Relaxed structures from a DFT study of Ru(chd)(CO)2 adsorbed on Ru(0001)

They can include metastable forms and reference structures, such as a clean host or a free molecule. Learned potentials proposed many of the starting structures, and made any amorphous part.

A slab (C8H8O2Ru101), relaxed in rev-vdW-DF2 with the first 50 atoms held:
119
Lattice="13.5531 0 0 -6.7765 11.7373 0 0 0 25" pbc="T T F"
Ru 0 1.565 6
Ru 2.711 1.565 6
Ru 5.421 1.565 6
Ru 8.132 1.565 6
Ru 10.842 1.565 6
Ru -1.355 3.912 6
Ru 1.355 3.912 6
Ru 4.066 3.912 6
Ru 6.777 3.912 6
Ru 9.487 3.912 6
Ru -2.711 6.26 6
Ru 0 6.26 6
Ru 2.711 6.26 6
Ru 5.421 6.26 6
Ru 8.132 6.26 6
Ru -4.066 8.607 6
Ru -1.355 8.607 6
Ru 1.355 8.607 6
Ru 4.066 8.607 6
Ru 6.776 8.607 6
Ru -5.421 10.955 6
Ru -2.711 10.955 6
Ru 0 10.955 6
Ru 2.711 10.955 6
Ru 5.421 10.955 6
Ru 1.355 0.782 8.138
Ru 4.066 0.782 8.138
Ru 6.777 0.782 8.138
Ru 9.487 0.782 8.138
Ru 12.198 0.782 8.138
Ru 0 3.13 8.138
Ru 2.711 3.13 8.138
Ru 5.421 3.13 8.138
Ru 8.132 3.13 8.138
Ru 10.843 3.13 8.138
Ru -1.355 5.477 8.138
Ru 1.355 5.477 8.138
Ru 4.066 5.477 8.138
Ru 6.777 5.477 8.138
Ru 9.487 5.477 8.138
Ru -2.711 7.825 8.138
Ru 0 7.825 8.138
Ru 2.711 7.825 8.138
Ru 5.421 7.825 8.138
Ru 8.132 7.825 8.138
Ru -4.066 10.172 8.138
Ru -1.355 10.172 8.138
Ru 1.355 10.172 8.138
Ru 4.066 10.172 8.138
Ru 6.777 10.172 8.138
Ru 1.353 3.929 10.235
Ru 0.006 1.573 10.269
Ru 2.703 1.573 10.268
Ru 5.419 1.568 10.268
Ru 8.131 1.563 10.276
Ru 10.841 1.568 10.268
Ru -1.354 3.91 10.284
Ru 4.062 3.91 10.283
Ru 6.776 3.911 10.286
Ru 9.485 3.911 10.285
Ru -2.715 6.263 10.28
Ru -0.007 6.261 10.259
Ru 2.714 6.258 10.26
Ru 5.422 6.261 10.279
Ru 8.13 6.26 10.275
Ru -4.067 8.607 10.276
Ru -1.359 8.612 10.276
Ru 1.354 8.614 10.273
Ru 4.068 8.612 10.277
Ru 6.777 8.607 10.276
Ru -5.423 10.957 10.282
Ru -2.708 10.957 10.284
Ru 0.001 10.954 10.277
Ru 2.708 10.953 10.277
Ru 5.418 10.957 10.284
Ru 1.355 0.736 12.337
Ru 4.076 0.751 12.335
Ru 6.777 0.781 12.341
Ru 9.486 0.781 12.342
Ru 12.188 0.753 12.335
Ru 5.452 3.133 12.338
Ru 8.132 3.127 12.344
Ru 10.812 3.135 12.338
Ru -1.375 5.498 12.339
Ru 1.353 5.537 12.323
Ru 4.083 5.496 12.339
Ru 6.775 5.477 12.343
Ru 9.487 5.477 12.343
Ru -2.708 7.822 12.341
Ru -0.001 7.826 12.339
Ru 2.712 7.825 12.338
Ru 5.419 7.822 12.339
Ru 8.133 7.824 12.341
Ru -4.066 10.17 12.341
Ru -1.355 10.171 12.343
Ru 1.355 10.177 12.344
Ru 4.066 10.172 12.342
Ru 6.775 10.17 12.341
Ru 2.748 3.113 12.448
Ru -0.034 3.116 12.452
C -0.281 2.906 14.447
C 2.99 2.877 14.438
Ru 1.365 4.164 14.507
H 2.571 7.449 14.722
H 0.263 7.491 14.728
O -1 2.403 15.247
O 3.696 2.353 15.236
H 3.783 5.422 15.527
H -1.011 5.501 15.525
C 2.176 6.948 15.638
C 0.645 6.974 15.64
C 2.707 5.538 15.701
C 0.068 5.582 15.701
C 0.662 4.595 16.544
C 2.081 4.572 16.546
H 2.592 7.53 16.481
H 0.251 7.566 16.488
H 0.079 3.827 17.055
H 2.637 3.785 17.056

A slab (C8H8O2Ru101), relaxed in rev-vdW-DF2 with the first 50 atoms held:
119
Lattice="13.5531 0 0 -6.7765 11.7373 0 0 0 25" pbc="T T F"
Ru 0 1.565 6
Ru 2.711 1.565 6
Ru 5.421 1.565 6
Ru 8.132 1.565 6
Ru 10.842 1.565 6
Ru -1.355 3.912 6
Ru 1.355 3.912 6
Ru 4.066 3.912 6
Ru 6.777 3.912 6
Ru 9.487 3.912 6
Ru -2.711 6.26 6
Ru 0 6.26 6
Ru 2.711 6.26 6
Ru 5.421 6.26 6
Ru 8.132 6.26 6
Ru -4.066 8.607 6
Ru -1.355 8.607 6
Ru 1.355 8.607 6
Ru 4.066 8.607 6
Ru 6.776 8.607 6
Ru -5.421 10.955 6
Ru -2.711 10.955 6
Ru 0 10.955 6
Ru 2.711 10.955 6
Ru 5.421 10.955 6
Ru 1.355 0.782 8.138
Ru 4.066 0.782 8.138
Ru 6.777 0.782 8.138
Ru 9.487 0.782 8.138
Ru 12.198 0.782 8.138
Ru 0 3.13 8.138
Ru 2.711 3.13 8.138
Ru 5.421 3.13 8.138
Ru 8.132 3.13 8.138
Ru 10.843 3.13 8.138
Ru -1.355 5.477 8.138
Ru 1.355 5.477 8.138
Ru 4.066 5.477 8.138
Ru 6.777 5.477 8.138
Ru 9.487 5.477 8.138
Ru -2.711 7.825 8.138
Ru 0 7.825 8.138
Ru 2.711 7.825 8.138
Ru 5.421 7.825 8.138
Ru 8.132 7.825 8.138
Ru -4.066 10.172 8.138
Ru -1.355 10.172 8.138
Ru 1.355 10.172 8.138
Ru 4.066 10.172 8.138
Ru 6.777 10.172 8.138
Ru -0.003 1.568 10.273
Ru 2.714 1.57 10.281
Ru 5.422 1.572 10.284
Ru 8.132 1.563 10.28
Ru 10.844 1.568 10.278
Ru -1.356 3.911 10.271
Ru 1.357 3.919 10.279
Ru 4.066 3.919 10.269
Ru 6.775 3.915 10.279
Ru 9.485 3.91 10.275
Ru -2.716 6.241 10.255
Ru 0.005 6.259 10.27
Ru 2.709 6.261 10.275
Ru 5.427 6.267 10.281
Ru 8.131 6.261 10.25
Ru -4.064 8.598 10.265
Ru -1.356 8.609 10.277
Ru 1.355 8.609 10.275
Ru 4.072 8.61 10.279
Ru 6.786 8.603 10.284
Ru -5.443 10.969 10.257
Ru -2.699 10.964 10.256
Ru -0.009 10.952 10.278
Ru 2.708 10.951 10.281
Ru 5.409 10.959 10.28
Ru 1.327 0.828 12.322
Ru 6.809 0.804 12.338
Ru 9.488 0.78 12.34
Ru 12.191 0.803 12.338
Ru 0.001 3.134 12.341
Ru 8.135 3.132 12.339
Ru 10.848 3.133 12.339
Ru 2.704 3.151 12.335
Ru 5.435 3.169 12.334
Ru -1.352 5.474 12.328
Ru 1.355 5.476 12.344
Ru 4.067 5.483 12.343
Ru 6.784 5.483 12.339
Ru 9.477 5.475 12.335
Ru -2.631 7.746 12.339
Ru 0.017 7.825 12.347
Ru 2.72 7.827 12.343
Ru 5.401 7.803 12.343
Ru -4.083 10.212 12.344
Ru 1.348 10.166 12.345
Ru 4.038 10.18 12.34
Ru 4.082 0.831 12.371
Ru 8.195 7.832 12.445
Ru -1.342 10.129 12.444
Ru 6.735 10.187 12.374
C -2.725 10.786 13.919
C 8.175 9.222 14.01
O 4.136 0.199 14.44
Ru -3.438 8.969 14.495
O 7.184 9.76 14.537
H -2.357 6.249 15.104
H -0.364 7.681 15.456
C -2.448 7.207 15.622
H 8.986 6.861 16.074
H -0.671 9.9 16.06
C -3.711 7.535 16.158
C -1.174 7.777 16.199
C -2.761 9.729 16.472
C -3.882 8.875 16.634
C -1.339 9.244 16.64
H -2.921 10.797 16.643
H -4.858 9.237 16.96
H -0.878 7.143 17.056
H -1.048 9.369 17.699

A slab (C8H8O2Ru101), relaxed in rev-vdW-DF2 with the first 50 atoms held:
119
Lattice="13.5531 0 0 -6.7765 11.7373 0 0 0 25" pbc="T T F"
Ru 0 1.565 6
Ru 2.711 1.565 6
Ru 5.421 1.565 6
Ru 8.132 1.565 6
Ru 10.842 1.565 6
Ru -1.355 3.912 6
Ru 1.355 3.912 6
Ru 4.066 3.912 6
Ru 6.777 3.912 6
Ru 9.487 3.912 6
Ru -2.711 6.26 6
Ru 0 6.26 6
Ru 2.711 6.26 6
Ru 5.421 6.26 6
Ru 8.132 6.26 6
Ru -4.066 8.607 6
Ru -1.355 8.607 6
Ru 1.355 8.607 6
Ru 4.066 8.607 6
Ru 6.776 8.607 6
Ru -5.421 10.955 6
Ru -2.711 10.955 6
Ru 0 10.955 6
Ru 2.711 10.955 6
Ru 5.421 10.955 6
Ru 1.355 0.782 8.138
Ru 4.066 0.782 8.138
Ru 6.777 0.782 8.138
Ru 9.487 0.782 8.138
Ru 12.198 0.782 8.138
Ru 0 3.13 8.138
Ru 2.711 3.13 8.138
Ru 5.421 3.13 8.138
Ru 8.132 3.13 8.138
Ru 10.843 3.13 8.138
Ru -1.355 5.477 8.138
Ru 1.355 5.477 8.138
Ru 4.066 5.477 8.138
Ru 6.777 5.477 8.138
Ru 9.487 5.477 8.138
Ru -2.711 7.825 8.138
Ru 0 7.825 8.138
Ru 2.711 7.825 8.138
Ru 5.421 7.825 8.138
Ru 8.132 7.825 8.138
Ru -4.066 10.172 8.138
Ru -1.355 10.172 8.138
Ru 1.355 10.172 8.138
Ru 4.066 10.172 8.138
Ru 6.777 10.172 8.138
Ru 0 1.564 10.271
Ru 2.713 1.571 10.279
Ru 5.421 1.571 10.269
Ru 8.13 1.567 10.279
Ru 10.84 1.562 10.275
Ru -1.361 3.893 10.255
Ru 1.36 3.911 10.27
Ru 4.064 3.913 10.275
Ru 6.783 3.919 10.281
Ru 9.486 3.914 10.25
Ru -2.708 6.251 10.265
Ru 0 6.261 10.277
Ru 2.71 6.262 10.275
Ru 5.427 6.263 10.279
Ru 8.142 6.255 10.284
Ru -4.088 8.621 10.257
Ru -1.343 8.617 10.256
Ru 1.347 8.604 10.278
Ru 4.064 8.603 10.281
Ru 6.764 8.611 10.28
Ru -5.424 10.958 10.273
Ru -2.707 10.96 10.282
Ru 0 10.962 10.284
Ru 2.711 10.953 10.28
Ru 5.423 10.958 10.278
Ru 1.356 0.786 12.341
Ru 4.059 0.803 12.335
Ru 6.79 0.821 12.334
Ru 9.49 0.785 12.34
Ru 12.203 0.785 12.339
Ru 0.003 3.126 12.328
Ru 2.711 3.128 12.344
Ru 5.423 3.135 12.343
Ru 8.139 3.135 12.339
Ru 10.832 3.127 12.335
Ru -1.274 5.398 12.338
Ru 1.373 5.477 12.347
Ru 4.075 5.48 12.343
Ru 6.756 5.455 12.343
Ru 2.703 7.819 12.345
Ru 5.393 7.832 12.34
Ru -2.728 7.864 12.344
Ru -4.094 10.218 12.322
Ru 1.387 10.193 12.339
Ru 4.067 10.17 12.34
Ru 6.769 10.193 12.338
Ru 9.55 5.483 12.445
Ru 0.012 7.781 12.444
Ru 8.09 7.839 12.374
Ru -1.34 10.22 12.372
C -1.369 8.434 13.924
C 9.528 6.873 14.01
O -1.287 9.583 14.444
Ru -2.084 6.616 14.492
O 8.538 7.412 14.536
H -0.912 3.924 15.091
H 1.021 5.437 15.459
C -1.041 4.875 15.616
H 10.404 4.451 16.043
C -2.319 5.154 16.142
H 0.64 7.63 16.113
C 0.209 5.489 16.202
C -1.452 7.379 16.481
C -2.544 6.484 16.625
C -0.016 6.94 16.667
H -1.651 8.439 16.658
H -3.535 6.808 16.945
H 0.53 4.854 17.049
H 0.25 7.055 17.733

A slab (C8H8O2Ru101), relaxed in rev-vdW-DF2 with the first 50 atoms held:
119
Lattice="13.5531 0 0 -6.7765 11.7373 0 0 0 25" pbc="T T F"
Ru 0 1.565 6
Ru 2.711 1.565 6
Ru 5.421 1.565 6
Ru 8.132 1.565 6
Ru 10.842 1.565 6
Ru -1.355 3.912 6
Ru 1.355 3.912 6
Ru 4.066 3.912 6
Ru 6.777 3.912 6
Ru 9.487 3.912 6
Ru -2.711 6.26 6
Ru 0 6.26 6
Ru 2.711 6.26 6
Ru 5.421 6.26 6
Ru 8.132 6.26 6
Ru -4.066 8.607 6
Ru -1.355 8.607 6
Ru 1.355 8.607 6
Ru 4.066 8.607 6
Ru 6.776 8.607 6
Ru -5.421 10.955 6
Ru -2.711 10.955 6
Ru 0 10.955 6
Ru 2.711 10.955 6
Ru 5.421 10.955 6
Ru 1.355 0.782 8.138
Ru 4.066 0.782 8.138
Ru 6.777 0.782 8.138
Ru 9.487 0.782 8.138
Ru 12.198 0.782 8.138
Ru 0 3.13 8.138
Ru 2.711 3.13 8.138
Ru 5.421 3.13 8.138
Ru 8.132 3.13 8.138
Ru 10.843 3.13 8.138
Ru -1.355 5.477 8.138
Ru 1.355 5.477 8.138
Ru 4.066 5.477 8.138
Ru 6.777 5.477 8.138
Ru 9.487 5.477 8.138
Ru -2.711 7.825 8.138
Ru 0 7.825 8.138
Ru 2.711 7.825 8.138
Ru 5.421 7.825 8.138
Ru 8.132 7.825 8.138
Ru -4.066 10.172 8.138
Ru -1.355 10.172 8.138
Ru 1.355 10.172 8.138
Ru 4.066 10.172 8.138
Ru 6.777 10.172 8.138
Ru 1.335 3.929 10.249
Ru 5.427 1.548 10.259
Ru -0.005 1.563 10.269
Ru 2.713 1.568 10.277
Ru 8.133 1.558 10.284
Ru 10.845 1.561 10.279
Ru -1.357 3.913 10.271
Ru 4.052 3.916 10.264
Ru 6.795 3.921 10.256
Ru 9.488 3.913 10.273
Ru -2.709 6.256 10.278
Ru -0.001 6.263 10.276
Ru 2.712 6.26 10.252
Ru 5.411 6.253 10.281
Ru 8.143 6.27 10.277
Ru -4.069 8.61 10.281
Ru -1.358 8.609 10.28
Ru 1.357 8.609 10.279
Ru 4.066 8.599 10.282
Ru 6.774 8.601 10.279
Ru -5.419 10.955 10.273
Ru -2.71 10.963 10.278
Ru 0.007 10.951 10.286
Ru 2.714 10.952 10.269
Ru 5.421 10.956 10.275
Ru 1.351 0.768 12.34
Ru 9.511 0.777 12.338
Ru 12.196 0.782 12.342
Ru -0.002 3.129 12.328
Ru 2.603 3.11 12.337
Ru 5.464 3.118 12.344
Ru 8.185 3.127 12.322
Ru 10.846 3.128 12.341
Ru -1.353 5.472 12.34
Ru 1.356 5.485 12.339
Ru 9.511 5.472 12.337
Ru -2.712 7.824 12.341
Ru 0.002 7.824 12.341
Ru 2.712 7.813 12.339
Ru 8.152 7.847 12.338
Ru 5.408 7.854 12.343
Ru -1.352 10.133 12.338
Ru 1.384 10.14 12.338
Ru -4.068 10.183 12.343
Ru 4.074 10.169 12.344
Ru 6.776 10.165 12.34
Ru 6.815 0.74 12.382
Ru 4.03 0.804 12.442
Ru 6.81 5.503 12.364
Ru 4.046 5.423 12.452
C 5.28 1.638 13.954
C 5.279 4.717 13.982
O 6.215 0.995 14.49
Ru 4.075 3.169 14.493
O 6.265 5.306 14.485
H 1.171 2.723 15.088
H 1.437 5.17 15.43
C 2.043 3.124 15.612
H 2.81 1.115 16.037
C 2.962 2.192 16.138
H 3.469 6.021 16.149
C 1.891 4.51 16.189
C 4.372 4.114 16.491
C 4.207 2.711 16.622
H 5.372 4.514 16.675
C 3.231 5.087 16.682
H 5.01 2.046 16.943
H 1.16 4.455 17.018
H 3.173 5.351 17.754
